Relaxed point defects in Bi3SbSe6 (P21/m)

Each is one defect in a periodic cell, named by the atoms that it adds and removes. Nearby atoms may have rearranged, and its site needn't be the most stable one. Unless it was free, the lattice is the bulk crystal's, which may come from another functional.

One interstitial Bi atom (Bi19Sb6Se36, charge +5), loosely relaxed in r2SCAN+rVV10:
61
Lattice="12.1962 0 0.009 0 12.2803 0 -3.8015 0 11.7126" pbc="T T T"
Sb 9.682 1.31 0.178
Sb 9.601 9.008 0.241
Sb 9.973 5.163 0.262
Se 4.419 0.897 0.725
Se 4.461 9.28 0.738
Se 4.364 5.118 0.819
Se 11.316 3.115 1.364
Se 11.328 7.169 1.389
Bi 1.094 11.27 1.54
Bi 6.432 3.123 1.787
Bi 6.391 7.118 1.781
Bi 6.403 11.244 1.754
Se 10.658 11.334 1.78
Se 8.292 1.119 2.429
Se 8.329 5.11 2.427
Se 8.253 9.094 2.493
Se 1.756 1.079 3.124
Se 1.893 5.111 3.119
Se 1.75 9.172 3.14
Bi -0.719 5.156 4.009
Bi -0.948 1.176 4.113
Bi -0.946 9.126 4.127
Se 5.457 3.132 4.56
Se 5.5 7.106 4.594
Se 5.383 11.278 4.574
Bi 2.653 3.168 5.139
Bi 2.682 7.048 5.154
Bi 2.607 11.25 5.22
Se -0.36 11.292 5.759
Se 8.703 1.05 5.876
Se -0.222 3.156 5.899
Se 8.707 5.117 5.941
Se -0.22 7.145 5.894
Se 8.723 9.198 5.915
Bi 5.87 1.041 6.642
Bi 5.872 9.218 6.636
Bi 5.929 5.117 6.718
Se 2.974 5.088 7.135
Se 3.045 9.161 7.137
Se 3.053 1.048 7.156
Bi 9.194 11.276 7.701
Bi 9.215 3.085 7.763
Bi 9.195 7.153 7.796
Se 6.575 11.281 8.582
Se 6.604 3.018 8.671
Se 6.571 7.192 8.652
Se 0.423 11.256 8.747
Se 0.009 3.025 9.317
Se 0.008 7.177 9.293
Bi 2.126 1.047 9.944
Bi 2.131 9.173 9.931
Bi 1.719 5.113 9.997
Se -2.79 0.833 10.447
Se -2.986 5.087 10.363
Se -2.8 9.336 10.391
Se 3.947 3.085 10.906
Se 3.963 7.164 10.92
Sb -0.863 11.225 10.906
Se 3.943 11.229 10.911
Sb -1.492 3.04 11.514
Sb -1.509 7.1 11.464

One interstitial Bi atom (Bi19Sb6Se36, charge -1), relaxed in r2SCAN+rVV10:
61
Lattice="12.1962 0 0.009 0 12.2803 0 -3.8015 0 11.7126" pbc="T T T"
Sb 9.86 1.033 0.101
Sb 10.078 9.184 0.205
Sb 10.043 5.19 0.287
Se 4.077 8.681 0.845
Se 4.663 1.247 0.907
Se 4.774 5.076 1.016
Se 11.478 11.24 1.22
Se 11.556 3.4 1.498
Se 11.489 7.259 1.477
Bi 6.619 11.187 1.49
Bi 6.739 3.107 1.812
Bi 6.602 7.18 1.767
Bi 3.157 11.236 1.849
Se 8.641 0.974 2.371
Se 8.554 9.304 2.374
Se 8.559 5.249 2.488
Se 1.79 1.136 3.141
Se 2.037 5.226 3.255
Se 1.772 9.199 3.331
Bi -0.648 5.102 3.902
Bi -0.867 1.003 4.003
Bi -0.911 9.189 4.076
Se 5.254 11.158 4.438
Se 5.379 2.981 4.506
Se 5.347 7.184 4.561
Bi 2.618 3.106 5.17
Bi 2.582 7.141 5.329
Bi 2.533 11.223 5.473
Se 8.676 0.904 5.808
Se -0.317 3.042 5.792
Se 8.674 5.059 5.813
Se -0.326 7.218 5.891
Se 8.671 9.172 5.894
Se -0.371 11.28 5.891
Bi 5.851 0.938 6.52
Bi 5.873 5.088 6.541
Bi 5.8 9.204 6.61
Se 3.023 5.08 7.244
Se 3.057 1.093 7.26
Se 3.027 9.268 7.428
Bi 9.11 3.078 7.716
Bi 9.169 11.221 7.684
Bi 9.178 7.08 7.755
Se 6.439 2.966 8.447
Se 6.472 7.101 8.508
Se 6.589 11.232 8.614
Se 0.024 3.195 9.324
Se 0.035 7.044 9.334
Se 0.058 11.354 9.385
Bi 1.843 1.127 10.019
Se 8.945 4.949 10.011
Bi 1.99 5.162 10.12
Se -3.06 1.418 10.302
Se -3.04 8.619 10.269
Bi 1.884 9.368 10.388
Se 4.105 3.128 10.949
Se 3.925 7.26 10.915
Se 4.197 11.502 10.854
Sb -2.237 11.228 10.96
Sb -1.729 3.308 11.399
Sb -1.476 6.903 11.454

One interstitial Bi atom (Bi19Sb6Se36, charge -3), loosely relaxed in r2SCAN+rVV10:
61
Lattice="12.1962 0 0.009 0 12.2803 0 -3.8015 0 11.7126" pbc="T T T"
Sb 9.528 4.819 0.105
Sb 9.993 0.983 0.226
Se 4.472 8.846 0.626
Sb 9.798 8.863 0.566
Se 4.285 4.652 0.727
Se 4.348 0.589 0.843
Se 11.071 6.672 1.205
Se 11.211 3.051 1.272
Se -0.247 11.957 1.49
Bi 6.355 2.641 1.736
Bi 6.188 6.755 1.73
Bi 6.33 10.907 1.685
Bi 1.26 8.746 1.863
Se 8.414 0.609 2.347
Se 8.21 4.696 2.388
Se 8.06 8.66 2.535
Bi 11.004 9.942 3.143
Se 1.878 5.478 3.223
Se 2.048 1.495 3.319
Se 3.12 9.644 3.535
Bi -0.605 1.452 4.094
Bi -0.775 5.503 4.09
Se 5.449 3.269 4.573
Se 5.394 7.292 4.604
Se 5.539 11.605 4.622
Bi 2.651 3.491 5.247
Bi 2.586 7.532 5.325
Bi 2.614 11.769 5.36
Se -0.405 7.763 5.502
Se 8.699 5.294 5.818
Se 8.746 9.507 5.829
Se -0.211 11.627 5.757
Se 8.747 1.227 5.871
Se -0.2 3.509 5.988
Bi 5.965 9.469 6.567
Bi 5.883 1.281 6.679
Bi 5.905 5.374 6.661
Se 3.122 9.591 7.255
Se 3.107 1.511 7.41
Se 3.139 5.497 7.385
Bi 9.29 7.404 7.523
Bi 9.265 11.52 7.746
Bi 9.165 3.221 7.818
Se 6.663 7.351 8.543
Se 6.507 3.338 8.615
Se 6.616 11.398 8.592
Se 0.003 6.733 8.967
Se -0.061 10.772 9.204
Se -0.138 2.641 9.257
Bi 1.909 8.892 9.842
Bi 1.881 4.718 9.945
Bi 1.719 0.563 9.982
Se 8.866 1.21 10.002
Se -3.087 8.901 10.236
Se -3.03 4.898 10.35
Se 3.725 2.635 10.893
Se 3.697 6.748 10.936
Se 3.738 10.895 10.869
Sb -1.352 6.745 11.195
Sb -1.694 2.749 11.373
Sb -1.835 10.833 11.494

One interstitial Bi atom (Bi19Sb6Se36, charge +2, atomic moments summing to 0.7 μB), loosely relaxed in r2SCAN+rVV10:
61
Lattice="12.1962 0 0.009 0 12.2803 0 -3.8015 0 11.7126" pbc="T T T"
Sb 9.949 5.165 0.214
Sb 9.942 9.379 0.211
Sb 9.883 1.142 0.285
Se 4.503 1.08 0.931
Se 4.543 5.104 0.982
Se 4.547 9.405 0.958
Se 11.366 7.241 1.318
Se 11.372 3.147 1.409
Se 11.356 11.377 1.417
Bi 6.506 3.107 1.788
Bi 6.722 7.235 1.759
Bi 6.52 11.381 1.808
Bi 3.139 7.302 2.338
Se 8.476 5.166 2.439
Se 8.483 9.308 2.432
Se 8.468 1.117 2.495
Se 1.604 9.531 2.997
Se 1.89 1.028 3.207
Se 1.734 5.012 3.218
Bi -0.785 1.02 4.028
Bi -0.888 5.095 4.074
Bi -0.932 9.229 4.063
Se 5.378 3.094 4.613
Se 5.263 7.169 4.61
Se 5.366 11.222 4.594
Bi 2.589 2.984 5.186
Bi 2.579 11.294 5.156
Bi 2.473 7.083 5.673
Se 8.64 1.012 5.87
Se -0.344 3.07 5.885
Se 8.637 5.115 5.918
Se -0.401 7.181 5.909
Se 8.631 9.199 5.909
Se -0.348 11.251 5.868
Bi 5.811 1.014 6.642
Bi 5.836 5.1 6.701
Bi 5.819 9.218 6.708
Se 2.958 0.995 7.221
Se 2.986 9.238 7.332
Se 2.988 5.021 7.36
Bi 9.137 7.156 7.735
Bi 9.146 11.281 7.726
Bi 9.138 3.035 7.755
Se 6.49 3.045 8.613
Se 6.515 11.272 8.631
Se 6.537 7.162 8.682
Se -0.014 11.32 9.335
Se -0.032 3.146 9.356
Se -0.084 7.245 9.423
Bi 1.897 1.084 10.102
Bi 1.827 5.207 10.126
Bi 1.869 9.26 10.094
Se -3.008 1.042 10.347
Se -3.151 4.902 10.261
Se -3.114 9.433 10.3
Se 3.876 3.144 10.93
Se 3.937 7.234 10.908
Se 3.892 11.321 10.917
Sb -2.03 7.185 11.289
Sb -1.597 3.043 11.479
Sb -1.548 11.322 11.48

One interstitial Bi atom (Bi19Sb6Se36, charge +4, atomic moments summing to 0.7 μB), loosely relaxed in r2SCAN+rVV10:
61
Lattice="12.1962 0 0.009 0 12.2803 0 -3.8015 0 11.7126" pbc="T T T"
Sb 9.679 1.302 0.212
Sb 9.619 9.01 0.248
Sb 9.982 5.152 0.279
Se 4.471 0.959 0.738
Se 4.363 5.113 0.805
Se 4.494 9.243 0.76
Se 11.341 3.097 1.372
Se 11.337 7.177 1.39
Bi 1.072 11.271 1.484
Bi 6.388 11.245 1.747
Bi 6.431 3.135 1.781
Bi 6.395 7.105 1.787
Se 10.648 11.31 1.806
Se 8.274 1.126 2.439
Se 8.366 5.119 2.439
Se 8.255 9.09 2.488
Se 1.738 1.066 3.113
Se 1.888 5.111 3.117
Se 1.739 9.192 3.121
Bi -0.724 5.151 4.008
Bi -0.952 1.168 4.111
Bi -0.936 9.121 4.122
Se 5.449 3.133 4.562
Se 5.476 7.122 4.593
Se 5.38 11.263 4.562
Bi 2.644 3.161 5.142
Bi 2.664 7.061 5.144
Bi 2.597 11.253 5.193
Se -0.363 11.289 5.757
Se 8.707 1.053 5.878
Se -0.237 3.149 5.899
Se 8.717 5.115 5.945
Se -0.229 7.135 5.902
Se 8.726 9.191 5.916
Bi 5.866 1.034 6.63
Bi 5.869 9.221 6.637
Bi 5.93 5.12 6.699
Se 3.053 1.048 7.14
Se 2.987 5.102 7.131
Se 3.04 9.17 7.13
Bi 9.169 11.272 7.702
Bi 9.197 3.082 7.777
Bi 9.187 7.157 7.808
Se 6.561 11.274 8.591
Se 6.581 3.025 8.653
Se 6.561 7.193 8.653
Se 0.456 11.262 8.761
Se 0.013 3.028 9.31
Se 0.007 7.176 9.304
Bi 2.141 1.064 9.958
Bi 1.733 5.109 10
Bi 2.132 9.168 9.96
Se -2.8 0.863 10.427
Se -2.974 5.088 10.363
Se -2.809 9.306 10.357
Se 3.969 3.111 10.918
Se 3.985 7.14 10.938
Sb -0.865 11.216 10.908
Se 3.945 11.24 10.917
Sb -1.488 3.03 11.502
Sb -1.521 7.119 11.473

One interstitial Bi atom (Bi19Sb6Se36, charge -2, atomic moments summing to 0.6 μB), loosely relaxed in r2SCAN+rVV10:
61
Lattice="12.1962 0 0.009 0 12.2803 0 -3.8015 0 11.7126" pbc="T T T"
Sb 9.884 1.055 0.234
Sb 9.656 4.985 0.183
Sb 9.68 9.044 0.196
Se 4.478 9.141 0.594
Se 4.36 0.902 0.809
Se 4.347 5.013 0.779
Se 11.269 3.12 1.337
Se 11.064 7.021 1.282
Se 11.378 11.412 1.424
Bi 6.335 2.964 1.74
Bi 6.305 7.089 1.704
Bi 6.363 11.203 1.68
Bi 1.185 9.03 1.819
Se 8.324 0.952 2.374
Se 8.226 5.004 2.407
Se 8.225 9.108 2.392
Se 1.931 1.148 3.089
Se 1.833 5.247 3.106
Se 3.243 9.375 3.454
Bi -0.713 0.988 3.791
Bi -1.067 9.229 3.839
Bi -0.799 5.143 3.947
Se 5.404 3.149 4.604
Se 5.504 7.108 4.655
Se 5.544 11.479 4.699
Bi 2.543 3.183 5.105
Bi 2.647 7.22 5.19
Bi 2.68 11.476 5.194
Se -0.254 11.202 5.609
Se -0.319 7.271 5.688
Se -0.319 3.119 5.754
Se 8.677 1.078 5.935
Se 8.677 5.154 5.908
Se 8.67 9.273 5.951
Bi 5.864 1.162 6.734
Bi 5.867 5.151 6.723
Bi 5.869 9.286 6.653
Se 3.026 9.343 7.148
Se 3.011 1.258 7.28
Se 3.02 5.173 7.256
Bi 9.195 3.114 7.784
Bi 9.186 7.219 7.758
Bi 9.105 11.323 7.827
Se 6.604 3.177 8.733
Se 6.549 7.226 8.657
Se 6.483 11.299 8.673
Se 0.062 7.077 9.062
Se -0.021 11.188 9.175
Se -0.051 2.982 9.265
Bi 1.913 9.16 9.841
Bi 1.839 0.944 9.978
Bi 1.927 5.024 9.976
Se -3.102 1.084 10.228
Se -2.956 9.141 10.212
Se -2.976 5.076 10.316
Se 3.803 2.975 10.898
Se 3.843 7.096 10.896
Se 3.831 11.201 10.893
Sb -1.323 6.97 11.347
Sb -1.572 3.004 11.416
Sb -1.63 11.19 11.369

One interstitial Sb atom (Bi18Sb7Se36, charge +1), loosely relaxed in r2SCAN+rVV10:
61
Lattice="12.1962 0 0.009 0 12.2803 0 -3.8015 0 11.7126" pbc="T T T"
Sb 9.926 1.212 0.187
Sb 9.896 5.206 0.229
Sb 9.953 9.203 0.183
Se 4.627 1.167 0.905
Se 4.599 5.165 0.914
Se 4.615 9.25 0.92
Se 11.392 11.31 1.285
Se 11.371 3.183 1.397
Se 11.403 7.209 1.385
Bi 6.556 7.212 1.74
Bi 6.698 11.303 1.745
Bi 6.575 3.173 1.798
Sb 3.051 11.451 2.049
Se 8.526 1.094 2.422
Se 8.523 9.257 2.421
Se 8.504 5.211 2.459
Se 1.654 1.316 2.936
Se 1.934 5.069 3.15
Se 1.805 9.118 3.134
Bi -0.879 0.966 4.021
Bi -0.733 5.058 3.986
Bi -0.811 9.141 4.01
Se 5.403 2.907 4.529
Se 5.443 7.175 4.553
Se 5.453 11.176 4.632
Bi 2.633 3.061 5.135
Bi 2.639 7.055 5.114
Bi 2.622 11.157 5.369
Se -0.291 3.004 5.825
Se 8.687 5.006 5.789
Se -0.272 7.125 5.834
Se -0.279 11.216 5.843
Se 8.713 0.925 5.906
Se 8.699 9.157 5.908
Bi 5.87 5.046 6.556
Bi 5.876 0.948 6.68
Bi 5.873 9.157 6.661
Se 3.031 0.968 7.232
Se 3.011 5.082 7.163
Se 2.996 9.156 7.208
Bi 9.194 3.043 7.681
Bi 9.155 7.063 7.732
Bi 9.219 11.166 7.734
Se 6.503 7.002 8.538
Se 6.556 3.066 8.568
Se 6.625 11.198 8.685
Se 0.051 3.14 9.327
Se 0.017 7.198 9.339
Se -0.03 11.349 9.444
Bi 1.918 1.03 10.014
Bi 1.944 5.167 10.077
Se -3.184 8.766 10.131
Bi 1.852 9.311 10.052
Se -3.073 1.384 10.303
Se -2.963 5.08 10.333
Se 3.989 3.121 10.906
Se 3.963 7.241 10.893
Se 3.965 11.31 10.884
Sb -2.219 11.291 11.228
Sb -1.633 7.114 11.426
Sb -1.501 3.149 11.48

One interstitial Sb atom (Bi18Sb7Se36, charge +3), relaxed in r2SCAN+rVV10:
61
Lattice="12.1962 0 0.009 0 12.2803 0 -3.8015 0 11.7126" pbc="T T T"
Sb 10.122 1.126 0.116
Sb 10.184 9.322 0.123
Sb 9.703 5.227 0.302
Se 4.393 1.045 0.714
Se 4.4 9.168 0.705
Se 4.423 5.089 0.825
Bi 6.389 11.227 1.348
Se 11.285 3.149 1.357
Se 11.285 7.216 1.398
Se 11.407 11.329 1.39
Bi 6.407 3.054 1.714
Bi 6.344 7.103 1.709
Se 8.345 0.987 2.236
Se 8.304 9.218 2.226
Se 8.269 5.112 2.504
Se 1.882 1.13 3.006
Se 1.899 9.224 3.012
Se 1.819 5.173 3.065
Bi -0.669 1.186 3.949
Bi -0.643 9.209 3.96
Bi -0.734 5.198 4.089
Sb 8.42 11.176 4.25
Se 5.843 11.231 4.472
Se 5.488 3.052 4.597
Se 5.498 7.144 4.608
Bi 2.622 3.14 5.032
Bi 2.629 7.178 5.043
Bi 2.597 11.313 4.957
Se -0.033 11.338 5.745
Se -0.219 3.126 5.858
Se -0.212 7.247 5.865
Se 8.868 0.983 6.108
Se 8.749 5.069 6.082
Se 8.861 9.172 6.1
Bi 5.801 5.105 6.613
Bi 5.862 1.074 6.718
Bi 5.861 9.136 6.722
Se 3.049 9.307 7.045
Se 3.045 1.029 7.055
Se 2.971 5.163 7.126
Bi 9.095 3.097 8.026
Bi 9.074 6.955 8.057
Bi 9.107 11.2 8.073
Se 6.431 3.038 8.703
Se 6.407 7.137 8.686
Se 6.45 11.228 8.695
Se -0.126 3.096 9.27
Se -0.139 7.081 9.279
Se -0.116 11.228 9.291
Bi 1.832 9.161 9.835
Bi 1.858 1.038 9.854
Bi 1.902 5.098 9.957
Se -3.111 5.091 10.408
Se -3.021 0.986 10.474
Se -3.048 9.166 10.487
Se 3.775 11.228 10.609
Se 3.818 3.048 10.876
Se 3.791 7.134 10.892
Sb -1.45 2.963 11.521
Sb -1.485 7.036 11.527
Sb -1.475 11.158 11.58

One interstitial Sb atom (Bi18Sb7Se36, charge +5), loosely relaxed in r2SCAN+rVV10:
61
Lattice="12.1962 0 0.009 0 12.2803 0 -3.8015 0 11.7126" pbc="T T T"
Sb 9.696 1.331 0.145
Sb 9.965 5.168 0.241
Sb 9.617 8.994 0.184
Se 4.4 0.898 0.738
Se 4.408 5.123 0.829
Se 4.436 9.307 0.755
Se 11.315 3.133 1.352
Se 11.317 7.168 1.368
Sb 1.147 11.264 1.696
Se 10.824 11.328 1.714
Bi 6.452 3.115 1.788
Bi 6.409 7.135 1.78
Bi 6.419 11.255 1.751
Se 8.34 1.09 2.413
Se 8.333 5.118 2.416
Se 8.297 9.137 2.457
Se 1.746 1.043 3.08
Se 1.908 5.109 3.106
Se 1.725 9.2 3.085
Bi -0.709 5.15 3.993
Bi -0.989 1.147 4.126
Bi -0.998 9.141 4.132
Se 5.472 3.127 4.572
Se 5.509 7.108 4.592
Se 5.384 11.261 4.587
Bi 2.677 3.167 5.128
Bi 2.704 7.039 5.133
Bi 2.63 11.241 5.285
Se -0.355 11.283 5.782
Se 8.705 1.036 5.875
Se -0.221 3.142 5.875
Se 8.715 5.111 5.928
Se -0.215 7.152 5.866
Se 8.714 9.192 5.907
Bi 5.87 1.028 6.65
Bi 5.951 5.112 6.711
Bi 5.873 9.211 6.657
Se 2.962 5.09 7.097
Se 3.043 1.047 7.163
Se 3.039 9.147 7.154
Bi 9.202 11.261 7.709
Bi 9.223 3.073 7.755
Bi 9.213 7.142 7.781
Se 6.579 11.265 8.591
Se 6.613 3.02 8.666
Se 6.595 7.188 8.66
Se 0.331 11.259 8.843
Se 0.007 3.047 9.316
Se 0.009 7.176 9.298
Bi 2.074 1.03 9.967
Bi 1.717 5.117 10.012
Bi 2.078 9.207 9.959
Se -2.987 5.091 10.345
Se -2.831 0.879 10.418
Se -2.823 9.313 10.373
Se 3.952 3.064 10.9
Se 3.962 7.188 10.907
Se 3.934 11.243 10.907
Sb -1.002 11.24 11.023
Sb -1.515 3.041 11.5
Sb -1.528 7.11 11.463

One interstitial Sb atom (Bi18Sb7Se36, charge -1), loosely relaxed in r2SCAN+rVV10:
61
Lattice="12.1962 0 0.009 0 12.2803 0 -3.8015 0 11.7126" pbc="T T T"
Sb 9.788 5.64 0.111
Sb 9.788 0.088 0.203
Sb 10.18 9.38 0.417
Se 4.412 1.087 0.792
Se 4.542 5.08 0.882
Se 4.343 9.178 0.872
Bi 6.534 3.051 1.591
Se 11.499 7.131 1.559
Bi 6.438 7.225 1.675
Se -0.44 11.135 1.661
Bi 6.349 11.237 1.664
Se -0.119 3.01 1.868
Se 8.431 0.846 2.324
Se 8.421 5.154 2.287
Se 8.382 9.283 2.411
Se 1.992 0.86 3.259
Se 2.016 5.183 3.259
Se 1.826 9.109 3.256
Bi -0.691 1.006 3.943
Bi -0.674 5.056 3.876
Bi -0.793 9.155 4.179
Se 5.399 3.047 4.445
Se 5.342 7.28 4.531
Se 5.365 11.193 4.506
Bi 2.6 3.023 5.15
Bi 2.548 11.164 5.193
Bi 2.535 7.147 5.256
Se -0.278 3.019 5.822
Se 8.717 5.089 5.836
Se 8.72 0.986 5.86
Se -0.306 7.091 5.945
Se 8.672 9.184 5.936
Se -0.289 11.229 5.928
Bi 5.818 5.148 6.447
Bi 5.822 0.969 6.481
Bi 5.786 9.192 6.689
Se 3.052 0.982 7.195
Se 3.059 5.016 7.234
Se 3.035 9.172 7.36
Bi 9.129 3.036 7.698
Bi 9.132 7.098 7.741
Bi 9.131 11.247 7.766
Se 6.437 3.088 8.396
Se 6.471 7.106 8.554
Se 6.501 11.321 8.623
Se -0.12 3.196 9.195
Se -0.232 7.084 9.333
Se -0.216 11.242 9.282
Bi 1.777 1.037 9.88
Bi 1.875 5.142 9.972
Bi 1.707 9.142 9.955
Se -2.999 1.076 10.445
Se -3.09 5.08 10.366
Se -3.068 9.149 10.405
Se 3.761 3.034 10.709
Se 3.535 11.266 10.695
Se 3.746 7.314 10.818
Sb 6.974 2.856 11.357
Sb -1.411 3.048 11.471
Sb -1.696 7.089 11.534
Sb -1.489 11.131 11.527

One interstitial Sb atom (Bi18Sb7Se36, charge -3), loosely relaxed in r2SCAN+rVV10:
61
Lattice="12.1962 0 0.009 0 12.2803 0 -3.8015 0 11.7126" pbc="T T T"
Sb 9.641 4.97 0.188
Sb 9.769 8.991 0.238
Sb 9.888 1.066 0.273
Se 4.456 9.137 0.584
Se 4.329 0.832 0.83
Se 4.259 4.965 0.781
Se 11.25 3.142 1.339
Se 11.106 6.951 1.262
Se 11.454 11.606 1.501
Bi 6.273 7.061 1.643
Bi 6.292 2.944 1.731
Bi 6.385 11.169 1.666
Sb 1.195 9.097 1.824
Se 8.291 0.95 2.395
Se 8.183 4.983 2.394
Se 8.232 9.032 2.367
Se 1.832 5.215 3.147
Se 1.972 1.195 3.18
Se 3.14 9.334 3.453
Bi -1.067 9.297 3.68
Bi -0.689 1.049 3.824
Bi -0.809 5.162 3.982
Se 5.389 3.112 4.603
Se 5.471 7.073 4.594
Se 5.52 11.442 4.662
Bi 2.538 3.201 5.193
Bi 2.626 7.186 5.217
Bi 2.658 11.459 5.232
Se -0.334 7.359 5.607
Se -0.271 11.217 5.569
Se -0.299 3.214 5.846
Se 8.698 1.098 5.936
Se 8.709 5.119 5.903
Se 8.696 9.27 5.912
Bi 5.901 9.257 6.594
Bi 5.879 1.135 6.714
Bi 5.903 5.143 6.689
Se 3.065 9.316 7.16
Se 3.038 1.222 7.316
Se 3.092 5.191 7.34
Bi 9.216 7.238 7.72
Bi 9.196 3.124 7.838
Bi 9.117 11.356 7.811
Se 6.581 7.207 8.615
Se 6.488 11.244 8.63
Se 6.57 3.149 8.713
Se 0.059 7.095 9.063
Se -0.032 11.175 9.144
Se -0.049 2.988 9.287
Bi 1.903 9.169 9.83
Bi 1.834 0.933 10.005
Bi 1.923 5.084 10.019
Se -3.091 0.996 10.195
Se -2.974 9.078 10.192
Se -2.974 5.062 10.298
Se 3.749 2.96 10.907
Se 3.878 7.124 10.893
Se 3.841 11.203 10.887
Sb -1.522 3.08 11.436
Sb -1.406 7.095 11.361
Sb -1.643 11.209 11.356

One interstitial Sb atom (Bi18Sb7Se36, charge +2, atomic moments summing to 0.6 μB), loosely relaxed in r2SCAN+rVV10:
61
Lattice="12.1962 0 0.009 0 12.2803 0 -3.8015 0 11.7126" pbc="T T T"
Sb 9.935 1.201 0.149
Sb 9.91 5.222 0.223
Sb 9.95 9.232 0.154
Se 4.584 1.187 0.932
Se 4.553 5.158 0.889
Se 4.593 9.222 0.942
Se 11.412 7.225 1.345
Se 11.396 11.303 1.255
Se 11.394 3.171 1.352
Bi 6.545 7.2 1.732
Bi 6.738 11.311 1.722
Bi 6.569 3.184 1.776
Sb 3.17 11.414 2.23
Se 8.528 1.108 2.393
Se 8.51 5.207 2.445
Se 8.517 9.248 2.395
Se 1.68 1.262 2.95
Se 1.954 5.066 3.149
Se 1.829 9.152 3.176
Bi -0.884 0.979 4.005
Bi -0.716 5.067 3.953
Bi -0.816 9.156 3.994
Se 5.425 2.979 4.562
Se 5.454 7.127 4.571
Se 5.323 11.215 4.58
Bi 2.644 3.059 5.13
Bi 2.657 7.042 5.119
Bi 2.553 11.14 5.574
Se -0.298 3.013 5.8
Se 8.686 5.04 5.812
Se -0.279 7.128 5.807
Se 8.681 0.948 5.853
Se 8.69 9.154 5.855
Se -0.34 11.224 5.857
Bi 5.866 5.053 6.609
Bi 5.885 9.155 6.648
Bi 5.868 0.963 6.677
Se 2.992 5.065 7.156
Se 3.039 1.011 7.298
Se 3.031 9.083 7.292
Bi 9.207 3.031 7.657
Bi 9.192 7.075 7.685
Bi 9.206 11.182 7.679
Se 6.586 3.031 8.594
Se 6.553 7.087 8.564
Se 6.606 11.199 8.643
Se 0.017 3.116 9.303
Se 0.005 7.213 9.316
Se -0.065 11.32 9.429
Bi 1.884 1.043 10.044
Bi 1.921 5.161 10.064
Bi 1.845 9.296 10.075
Se -3.134 8.954 10.18
Se -3.077 1.201 10.266
Se -2.977 5.105 10.295
Se 3.946 3.108 10.885
Se 3.926 7.221 10.88
Se 3.965 11.314 10.867
Sb -2.064 11.239 11.327
Sb -1.534 3.103 11.448
Sb -1.599 7.114 11.425

One interstitial Sb atom (Bi18Sb7Se36, charge +4, atomic moments summing to 0.7 μB), loosely relaxed in r2SCAN+rVV10:
61
Lattice="12.1962 0 0.009 0 12.2803 0 -3.8015 0 11.7126" pbc="T T T"
Sb 9.698 1.316 0.184
Sb 9.634 9.002 0.21
Sb 9.971 5.155 0.258
Se 4.452 0.962 0.754
Se 4.4 5.117 0.818
Se 4.474 9.258 0.778
Se 11.344 3.112 1.36
Se 11.331 7.174 1.375
Sb 1.121 11.27 1.62
Bi 6.394 11.257 1.741
Bi 6.448 3.128 1.778
Bi 6.408 7.122 1.781
Se 10.783 11.314 1.768
Se 8.313 1.101 2.423
Se 8.369 5.125 2.427
Se 8.288 9.13 2.462
Se 1.722 1.029 3.095
Se 1.901 5.106 3.11
Se 1.71 9.224 3.093
Bi -0.716 5.145 3.993
Bi -0.988 1.154 4.12
Bi -0.982 9.129 4.122
Se 5.458 3.125 4.569
Se 5.486 7.121 4.591
Se 5.377 11.252 4.575
Bi 2.658 3.156 5.139
Bi 2.681 7.055 5.131
Bi 2.612 11.247 5.257
Se -0.37 11.283 5.768
Se 8.705 1.043 5.877
Se -0.235 3.142 5.885
Se 8.724 5.106 5.934
Se -0.225 7.14 5.879
Se 8.717 9.182 5.908
Bi 5.869 1.023 6.638
Bi 5.951 5.115 6.691
Bi 5.871 9.216 6.655
Se 2.983 5.105 7.105
Se 3.035 9.154 7.147
Se 3.05 1.049 7.154
Bi 9.178 11.258 7.701
Bi 9.205 3.07 7.773
Bi 9.204 7.147 7.796
Se 6.587 3.024 8.65
Se 6.567 11.266 8.598
Se 6.581 7.185 8.655
Se 0.4 11.267 8.812
Se 0.013 3.046 9.31
Se 0.013 7.173 9.303
Bi 2.092 1.045 9.981
Bi 1.737 5.111 10.015
Bi 2.085 9.198 9.983
Se -2.975 5.091 10.348
Se -2.836 9.284 10.337
Se -2.831 0.9 10.391
Se 3.976 3.093 10.913
Se 3.99 7.165 10.929
Se 3.939 11.25 10.918
Sb -0.978 11.226 10.977
Sb -1.509 3.027 11.488
Sb -1.534 7.13 11.461

One interstitial Se atom (Bi18Sb6Se37, charge +2), loosely relaxed in r2SCAN+rVV10:
61
Lattice="12.1962 0 0.009 0 12.2803 0 -3.8015 0 11.7126" pbc="T T T"
Sb 9.784 5.178 0.225
Se 4.418 1.048 0.818
Se 4.437 9.185 0.831
Se 4.568 5.091 1.05
Se 11.378 3.123 1.306
Se 11.393 7.197 1.341
Se 11.693 11.296 1.27
Bi 6.304 11.249 1.449
Bi 6.444 3.058 1.807
Bi 6.412 7.124 1.831
Se 8.557 0.845 2.12
Se 8.491 9.356 2.056
Se 8.387 5.106 2.489
Se 1.918 1.081 3.14
Se 1.923 9.203 3.147
Se 1.844 5.137 3.154
Se 8.753 11.205 3.593
Bi -0.699 1.056 3.977
Bi -0.692 9.239 3.99
Bi -0.741 5.149 4.071
Se 5.376 11.271 4.599
Se 5.427 3.107 4.72
Se 5.418 7.112 4.73
Bi 2.577 3.095 5.148
Bi 2.601 11.271 5.099
Bi 2.568 7.161 5.163
Se -0.297 11.289 5.83
Se 8.646 1.031 5.88
Se -0.318 3.078 5.861
Se -0.316 7.207 5.874
Se 8.65 9.144 5.875
Se 8.612 5.099 5.968
Bi 5.771 1.007 6.681
Bi 5.79 9.241 6.673
Bi 5.734 5.121 6.816
Se 2.943 1.036 7.182
Se 2.952 9.228 7.181
Se 2.901 5.133 7.274
Bi 9.185 11.225 7.635
Bi 9.133 3.062 7.772
Bi 9.127 7.096 7.805
Se 6.528 7.21 8.728
Se 6.627 11.24 8.709
Se 6.551 3.003 8.758
Se -0.076 3.195 9.34
Se -0.047 11.258 9.301
Se -0.1 7.053 9.403
Bi 1.895 1.051 9.931
Bi 1.872 9.18 9.926
Bi 1.936 5.128 10.09
Se -3.112 5.089 10.339
Se -2.874 1.021 10.361
Se -2.88 9.13 10.377
Se 3.734 11.257 10.676
Se 3.887 3.026 11.008
Se 3.87 7.214 11.038
Sb -1.582 3.103 11.49
Sb 6.735 1.059 11.567
Sb -1.649 7.009 11.552
Sb 6.762 9.3 11.579
Sb -1.351 11.199 11.605
